Relaxed structures: C2/c SrAl4O7(001) on P-4m2 CdZnTe2(100) [zincblende (110)]

1 cell of SrAl4O7(001) on 2 of CdZnTe2(100), with [110] along [011]; the film is strained by −1.7% and −1.9% in the plane and +1.2% along its normal. The learned potential PET-MAD placed the film on the substrate, for up to three pairs of terminations. DFT then relaxed up to 6 Å on each side of the interface, with the rest of the substrate held and the rest of the film rigid, and the same atoms of each slab alone.

The interface (28 Al, 10 Cd, 49 O, 7 Sr, 20 Te and 10 Zn atoms), relaxed in r2SCAN+rVV10:
124
Lattice="4.4305 6.3806 0 -4.4305 6.3806 0 0 0 53.76" pbc="T T F"
Te -0.002 1.645 7.085
Te -0.002 8.025 7.085
Zn -2.219 9.159 7.874
Zn 2.212 9.159 7.874
Cd 0.001 0.088 9.429
Cd 0.002 6.468 9.429
Te -2.216 4.718 9.599
Te 2.215 4.718 9.599
Te 0 1.727 11.754
Zn -2.215 3.19 11.754
Zn 2.215 3.19 11.754
Te 0 8.108 11.754
Cd 0 0 13.969
Te -2.215 4.653 13.969
Te 2.215 4.653 13.969
Cd 0 6.381 13.969
Te 0 1.727 16.185
Zn -2.215 3.19 16.185
Zn 2.215 3.19 16.185
Te 0 8.108 16.185
Cd 0 0 18.4
Te -2.215 4.653 18.4
Te 2.215 4.653 18.4
Cd 0 6.381 18.4
Te 0 1.727 20.615
Zn -2.215 3.19 20.615
Zn 2.215 3.19 20.615
Te 0 8.108 20.615
Te -2.21 4.647 22.819
Te 2.221 4.71 22.77
Cd -4.398 6.398 22.838
Cd -0.018 6.395 22.85
Zn 2.19 3.245 24.943
Te 0.03 1.763 25.032
Te -0.062 8.156 25.047
Zn 2.202 9.496 24.973
Te 2.236 4.91 26.975
Te -2.137 4.611 27.127
Cd -4.255 6.428 27.209
Cd 0.283 6.875 27.47
O 1.799 7.65 28.847
O -1.211 6.793 29.223
O 0.276 0.969 29.262
Al 1.856 4.437 29.572
Al -1.253 5.106 29.581
O -1.855 9.281 29.685
Sr 0.562 9.366 29.845
Al 3.072 7.278 29.942
Al -2.554 7.723 29.86
O 0.224 4.421 30.077
O 2.834 5.574 30.536
O -2.397 4.748 30.848
O 2.819 8.203 31.418
O -2.629 7.422 31.651
O 0.081 8.347 32.012
Al -2.84 5.749 32.22
Al 2.881 5.219 32.308
Sr -0.328 3.652 32.441
O 2.135 3.668 32.427
Al -1.538 8.506 32.556
Al 1.624 7.977 32.684
O 0.06 11.729 32.88
O 1.838 6.308 33.268
O -1.7 5.48 33.531
O 2.008 8.969 34.065
O -1.542 8.13 34.312
O 0.238 2.699 34.677
Al -1.281 6.473 34.902
Al 1.855 5.954 35.04
O 2.622 4.41 35.136
Sr 0.675 10.778 35.143
Al 1.846 2.873 35.232
Al -1.288 2.34 35.377
O 0.251 6.136 35.6
O 2.906 7.059 35.968
O -2.405 6.218 36.227
O -1.701 3.341 36.741
O -2.582 8.88 36.999
O 0.073 9.801 37.366
Al -2.818 7.219 37.592
Al 2.909 6.687 37.734
O 2.133 5.15 37.829
Sr -0.351 5.158 37.824
Al -1.531 9.986 37.927
Al 1.605 9.466 38.064
O 0.086 0.48 38.291
O 1.865 7.809 38.654
O -1.685 6.978 38.913
O -2.422 4.082 39.436
O -1.542 9.634 39.694
O 0.238 4.203 40.059
Al -1.281 7.977 40.283
Al 1.855 7.457 40.422
Sr -3.756 5.901 40.524
O 2.622 5.913 40.518
Al 1.846 4.376 40.614
Al -1.288 3.844 40.758
O 0.251 7.64 40.982
O 2.906 8.563 41.35
O -2.405 7.721 41.609
O -1.652 4.76 42.21
O 1.863 3.984 42.371
O 0.121 11.222 42.587
Al 1.596 2.333 42.988
Al 2.874 8.197 43.091
Al 2.975 5.112 43.204
O 2.165 6.634 43.179
Sr -0.338 6.693 43.24
Al -2.879 4.471 43.464
O 0.038 2.033 43.69
O 1.765 9.161 44.093
O -1.786 8.433 44.37
O 3.216 4.752 44.896
O -2.434 5.465 44.86
O 0.292 5.535 45.382
Al -1.146 4.719 45.712
Al -1.2 9.505 45.652
Al 1.775 8.563 45.932
Sr 0.505 1.521 46.006
Al 1.913 5.341 46.005
O 2.492 6.989 46.281
O 0.179 8.863 46.396
O -1.313 3.215 46.46
O 1.883 3.657 46.679

The strained slab of C2/c SrAl4O7(001) alone (28 Al, 49 O and 7 Sr atoms), relaxed in r2SCAN+rVV10:
84
Lattice="4.4305 6.3806 0 -4.4305 6.3806 0 0 0 30.72" pbc="T T F"
O 1.875 6.625 6.506
O -1.327 7.073 6.73
O 0.176 1.402 6.773
O -1.949 9.682 6.909
Sr 0.489 8.765 7.145
Al 1.908 4.947 7.191
Al -2.668 8.11 7.254
Al -1.149 5.579 7.489
Al 3.223 7.164 7.528
O 0.286 4.759 7.817
O 3.212 5.542 8.297
O -2.43 4.839 8.353
O 2.631 8.244 8.802
O -2.687 7.523 9.103
O 0.019 8.267 9.485
Al -2.887 5.831 9.739
Sr -0.354 3.6 9.947
O 2.151 3.667 10.008
Al 2.967 5.186 9.988
Al -1.573 8.487 10.098
Al 1.581 7.968 10.183
O 0.111 11.838 10.613
O 1.859 6.324 10.813
O -1.652 5.55 10.987
O 2.017 8.967 11.558
O -1.547 8.126 11.846
O 0.233 2.695 12.211
Al -1.287 6.468 12.435
Al 1.849 5.949 12.573
O 2.617 4.405 12.67
Sr 0.669 10.774 12.676
Al 1.841 2.868 12.766
Al -1.293 2.335 12.91
O 0.245 6.132 13.134
O 2.901 7.055 13.502
O -2.41 6.213 13.761
O -1.706 3.337 14.274
O -2.587 8.875 14.532
O 0.068 9.797 14.9
Al -2.824 7.214 15.125
Al 2.904 6.682 15.268
O 2.128 5.145 15.363
Sr -0.356 5.154 15.357
Al -1.536 9.982 15.46
Al 1.599 9.461 15.598
O 0.081 0.475 15.825
O 1.86 7.804 16.187
O -1.69 6.973 16.447
O -2.427 4.077 16.969
O -1.547 9.629 17.227
O 0.233 4.198 17.592
Al -1.286 7.972 17.817
Al 1.849 7.453 17.955
Al 1.841 4.372 18.147
Sr -3.761 5.896 18.057
O 2.617 5.908 18.051
Al -1.293 3.839 18.291
O 0.245 7.635 18.515
O 2.901 8.558 18.883
O -2.41 7.717 19.142
O -1.658 4.755 19.744
O 1.857 3.979 19.904
O 0.115 11.217 20.121
Al 1.591 2.328 20.522
Al 2.868 8.192 20.624
Al 2.97 5.107 20.738
O 2.16 6.629 20.712
Sr -0.343 6.688 20.774
Al -2.884 4.466 20.998
O 0.033 2.029 21.223
O 1.76 9.156 21.626
O -1.792 8.428 21.903
O 3.211 4.747 22.43
O -2.439 5.46 22.393
O 0.286 5.53 22.915
Al -1.151 4.715 23.245
Al -1.205 9.501 23.185
Sr 0.5 1.516 23.539
Al 1.908 5.336 23.538
Al 1.77 8.558 23.466
O 2.487 6.984 23.814
O 0.174 8.858 23.93
O -1.318 3.211 23.993
O 1.878 3.652 24.212

The interface (28 Al, 10 Cd, 49 O, 7 Sr, 20 Te and 10 Zn atoms), relaxed in r2SCAN+rVV10:
124
Lattice="4.4305 6.3806 0 -4.4305 6.3806 0 0 0 53.76" pbc="T T F"
Te -2.219 4.465 7.093
Te 2.211 4.465 7.093
Cd -0.004 5.92 7.812
Cd -0.004 12.3 7.812
Zn -2.218 3.23 9.399
Zn 2.213 3.23 9.399
Te -0.003 1.747 9.458
Te -0.003 8.128 9.458
Cd 0 0 11.662
Te -2.215 4.653 11.662
Te 2.215 4.653 11.662
Cd 0 6.381 11.662
Te 0 1.727 13.877
Zn -2.215 3.19 13.877
Zn 2.215 3.19 13.877
Te 0 8.108 13.877
Cd 0 0 16.093
Te -2.215 4.653 16.093
Te 2.215 4.653 16.093
Cd 0 6.381 16.093
Te 0 1.727 18.308
Zn -2.215 3.19 18.308
Zn 2.215 3.19 18.308
Te 0 8.108 18.308
Cd 0 0 20.523
Te -2.215 4.653 20.523
Te 2.215 4.653 20.523
Cd 0 6.381 20.523
Te 0.018 1.764 22.705
Zn 2.185 9.52 22.692
Zn -2.191 9.597 22.746
Te -0.028 8.057 22.778
Te -2.328 4.603 24.893
Te 2.286 4.779 24.903
Cd -0.087 6.227 24.929
Cd 0.055 0.16 24.985
Zn 2.16 9.462 26.994
Zn -2.087 9.664 27.023
Te 0.116 1.859 27.156
Te -0.115 7.881 27.201
O 1.944 9.944 28.866
O -1.578 10.29 28.939
O 0.124 4.827 29.247
O 2.423 6.611 29.566
Al 1.727 5.024 29.746
Al 1.858 8.27 29.717
Al -1.113 8.769 29.674
Sr -3.927 6.321 29.817
Al -1.235 4.169 29.994
O 0.33 8.426 30.536
O -1.232 2.54 30.745
O -2.386 8.162 30.728
O -1.831 5.243 31.25
O 1.796 4.459 31.538
O 0.03 11.716 31.983
Al 1.619 2.763 32.145
Al -1.452 2.161 32.447
Sr -0.342 6.993 32.408
O 2.145 7.03 32.49
Al 2.855 5.47 32.556
Al -2.852 4.954 32.651
O 0.167 2.356 32.991
O 1.908 9.701 33.281
O -1.63 8.904 33.446
O -2.398 5.952 34.022
O 2.899 5.108 34.302
O 0.248 6.058 34.667
Al -1.271 9.831 34.891
Al 1.865 9.312 35.029
Sr 0.685 1.375 35.132
O 2.633 7.768 35.126
Al 1.857 6.231 35.222
Al -1.278 5.698 35.366
O 0.261 9.495 35.59
O -1.514 4.037 35.958
O 2.036 3.195 36.217
O -1.691 6.699 36.73
O 1.859 5.858 36.988
O 0.083 0.398 37.355
Al 1.623 4.197 37.581
Al -1.511 3.664 37.724
Sr -0.34 8.517 37.813
O 2.144 8.508 37.819
Al 2.91 6.964 37.916
Al -2.815 6.443 38.054
O 0.096 3.838 38.281
O -2.555 4.786 38.643
O -1.674 10.336 38.903
O -2.411 7.44 39.425
O 2.899 6.611 39.683
O 0.248 7.561 40.048
Al 3.16 4.954 40.273
Al -2.566 4.435 40.411
O -1.798 2.891 40.507
Sr 0.685 2.879 40.513
Al 1.857 7.734 40.603
Al -1.278 7.202 40.747
O 0.261 10.998 40.971
O -1.514 5.54 41.339
O 2.036 4.699 41.598
O -1.642 8.118 42.2
O 1.873 7.342 42.36
O 0.131 1.819 42.577
Al 1.607 5.691 42.978
Al -1.546 5.174 43.08
Al -1.445 2.09 43.194
O -2.255 3.612 43.168
Sr -0.327 10.051 43.23
Al -2.868 7.829 43.454
O 0.049 5.391 43.679
O -2.654 6.138 44.082
O 2.655 5.411 44.359
O -2.424 8.823 44.849
O 3.227 8.11 44.886
O 0.302 8.893 45.371
Al 3.241 6.483 45.641
Al -1.135 8.078 45.702
Al -2.645 5.54 45.922
Sr 0.516 4.879 45.995
Al 1.924 8.699 45.994
O -1.928 3.966 46.27
O -1.302 6.574 46.449
O 0.19 12.221 46.385
O 1.893 7.015 46.668
